Relaxed surfaces of CuPt2Li6 (P6/mmm)

Miller indices refer to the conventional cell with roughly a = 4.2 Å, c = 7.7 Å. A slab's termination, or an adsorbate's site, needn't be the most stable one. Unless it was free, the lattice is the bulk crystal's, which may come from another functional.

A (10-10) slab (3 Cu, 18 Li and 6 Pt atoms), relaxed in RPBE:
27
Lattice="4.3111 0 0 0 7.925 0 0 0 24.176" pbc="T T F"
Li 0 1.379 7.132
Li 0 6.546 7.132
Li 0 3.962 7.218
Cu 2.156 0 8.356
Pt 2.156 2.598 8.376
Pt 2.156 5.327 8.376
Li 0 1.387 9.598
Li 0 3.962 9.645
Li 0 6.538 9.598
Li 2.156 1.402 10.832
Li 2.156 3.962 10.829
Li 2.156 6.523 10.832
Cu 0 0 12.088
Pt 0 2.595 12.088
Pt 0 5.33 12.088
Li 2.156 1.402 13.344
Li 2.156 3.962 13.347
Li 2.156 6.523 13.344
Li 0 3.962 14.531
Li 0 1.387 14.578
Li 0 6.538 14.578
Cu 2.156 0 15.82
Pt 2.156 2.598 15.8
Pt 2.156 5.327 15.8
Li 0 1.379 17.044
Li 0 3.962 16.958
Li 0 6.546 17.044

A (10-10) slab with CO added as an adsorbate (1 C, 6 Cu, 36 Li, 1 O and 12 Pt atoms), relaxed in RPBE with the first 30 atoms held:
56
Lattice="-8.6222 0 0 -4.3111 -7.925 0 0 0 24.176" pbc="T T F"
Li -8.622 -6.546 5.882
Li -4.311 -6.546 5.882
Li -8.622 -1.379 5.882
Li -4.311 -1.379 5.882
Li -8.622 -3.962 5.968
Li -4.311 -3.962 5.968
Pt -10.778 -5.327 7.126
Pt -6.467 -5.327 7.126
Pt -6.467 -2.598 7.126
Pt -2.156 -2.598 7.126
Cu -6.467 0 7.106
Cu -2.156 0 7.106
Li -8.622 -6.538 8.348
Li -4.311 -6.538 8.348
Li -8.622 -1.387 8.348
Li -4.311 -1.387 8.348
Li -8.622 -3.962 8.395
Li -4.311 -3.962 8.395
Li -10.778 -6.523 9.582
Li -6.467 -6.523 9.582
Li -6.467 -3.962 9.579
Li -2.156 -3.962 9.579
Li -6.467 -1.402 9.582
Li -2.156 -1.402 9.582
Pt -8.622 -5.33 10.838
Pt -4.311 -5.33 10.838
Pt -8.622 -2.595 10.838
Pt -4.311 -2.595 10.838
Cu -4.311 0 10.838
Cu 0 0 10.838
Li -6.449 -6.551 12.072
Li -10.845 -6.521 12.069
Li -2.195 -3.96 12.11
Li -6.448 -1.369 12.072
Li -2.223 -1.399 12.069
Li -6.314 -3.959 12.163
Li -8.664 -6.575 13.249
Li -8.559 -3.967 13.261
Li -8.664 -1.36 13.251
Li -4.326 -6.576 13.454
Li -4.326 -1.358 13.456
Li -4.197 -3.966 13.734
Cu -10.863 -7.906 14.497
Pt -10.606 -5.351 14.54
Pt -1.983 -2.58 14.54
Cu -2.24 -0.025 14.498
Pt -6.513 -5.443 14.668
Pt -6.513 -2.487 14.669
C -5.691 -3.966 15.719
Li -8.724 -6.78 15.809
Li -8.524 -3.965 15.774
Li -8.724 -1.15 15.81
Li -4.333 -5.938 15.994
Li -4.34 -1.991 15.999
O -4.737 -3.966 16.614
Li -2.757 -3.964 16.571

A (10-10) slab with CO added as an adsorbate (1 C, 6 Cu, 36 Li, 1 O and 12 Pt atoms), relaxed in RPBE with the first 30 atoms held:
56
Lattice="-8.6222 0 0 -4.3111 -7.925 0 0 0 24.176" pbc="T T F"
Li -8.622 -6.546 5.882
Li -4.311 -6.546 5.882
Li -8.622 -1.379 5.882
Li -4.311 -1.379 5.882
Li -8.622 -3.962 5.968
Li -4.311 -3.962 5.968
Pt -10.778 -5.327 7.126
Pt -6.467 -5.327 7.126
Pt -6.467 -2.598 7.126
Pt -2.156 -2.598 7.126
Cu -6.467 0 7.106
Cu -2.156 0 7.106
Li -8.622 -6.538 8.348
Li -4.311 -6.538 8.348
Li -8.622 -1.387 8.348
Li -4.311 -1.387 8.348
Li -8.622 -3.962 8.395
Li -4.311 -3.962 8.395
Li -10.778 -6.523 9.582
Li -6.467 -6.523 9.582
Li -6.467 -3.962 9.579
Li -2.156 -3.962 9.579
Li -6.467 -1.402 9.582
Li -2.156 -1.402 9.582
Pt -8.622 -5.33 10.838
Pt -4.311 -5.33 10.838
Pt -8.622 -2.595 10.838
Pt -4.311 -2.595 10.838
Cu -4.311 0 10.838
Cu 0 0 10.838
Li -10.689 -6.539 12.12
Li -6.522 -6.532 12.104
Li -6.498 -3.975 12.084
Li -10.758 -3.938 12.063
Li -2.347 -1.396 12.131
Li -6.32 -1.395 12.162
Li -8.64 -1.398 13.187
Li -4.303 -6.456 13.277
Li -8.642 -3.944 13.343
Li -4.327 -3.848 13.277
Li -8.571 -6.501 13.65
Li -4.33 -1.335 13.967
Cu -1.942 -0.021 14.43
Pt -2.111 -2.624 14.46
Cu -6.73 -0.059 14.532
Pt -6.34 -5.334 14.604
Pt -6.576 -2.639 14.615
Pt -10.733 -5.251 14.774
Li -8.769 -1.486 15.743
Li -4.3 -3.658 15.791
C -10.301 -6.781 15.903
Li -4.28 -6.499 15.89
Li -8.468 -4.214 15.862
Li -7.589 -6.955 16.352
Li -5.829 -1.023 16.642
O -9.471 -7.065 16.844

A (10-10) slab (6 Cu, 36 Li and 12 Pt atoms), relaxed in RPBE with the first 30 atoms held:
54
Lattice="-8.6222 0 0 -4.3111 -7.925 0 0 0 24.176" pbc="T T F"
Li -8.622 -6.546 5.882
Li -4.311 -6.546 5.882
Li -8.622 -1.379 5.882
Li -4.311 -1.379 5.882
Li -8.622 -3.962 5.968
Li -4.311 -3.962 5.968
Pt -10.778 -5.327 7.126
Pt -6.467 -5.327 7.126
Pt -6.467 -2.598 7.126
Pt -2.156 -2.598 7.126
Cu -6.467 0 7.106
Cu -2.156 0 7.106
Li -8.622 -6.538 8.348
Li -4.311 -6.538 8.348
Li -8.622 -1.387 8.348
Li -4.311 -1.387 8.348
Li -8.622 -3.962 8.395
Li -4.311 -3.962 8.395
Li -10.778 -6.523 9.582
Li -6.467 -6.523 9.582
Li -6.467 -3.962 9.579
Li -2.156 -3.962 9.579
Li -6.467 -1.402 9.582
Li -2.156 -1.402 9.582
Pt -8.622 -5.33 10.838
Pt -4.311 -5.33 10.838
Pt -8.622 -2.595 10.838
Pt -4.311 -2.595 10.838
Cu -4.311 0 10.838
Cu 0 0 10.838
Li -10.756 -6.522 12.087
Li -6.486 -6.524 12.085
Li -6.486 -1.402 12.084
Li -2.134 -1.404 12.087
Li -6.218 -3.963 12.212
Li -2.422 -3.963 12.236
Li -8.638 -3.962 13.177
Li -4.31 -6.473 13.344
Li -4.31 -1.451 13.344
Li -8.616 -6.572 13.356
Li -8.616 -1.351 13.356
Li -4.301 -3.962 14.221
Pt -6.561 -5.349 14.503
Pt -6.561 -2.575 14.503
Cu -10.788 -7.919 14.567
Pt -10.677 -5.354 14.623
Pt -2.055 -2.57 14.622
Cu -2.166 -0.006 14.567
Li -8.461 -3.962 15.663
Li -8.641 -6.64 15.889
Li -4.436 -6.182 15.885
Li -4.436 -1.743 15.885
Li -8.641 -1.284 15.889
Li -2.444 -3.962 16.738
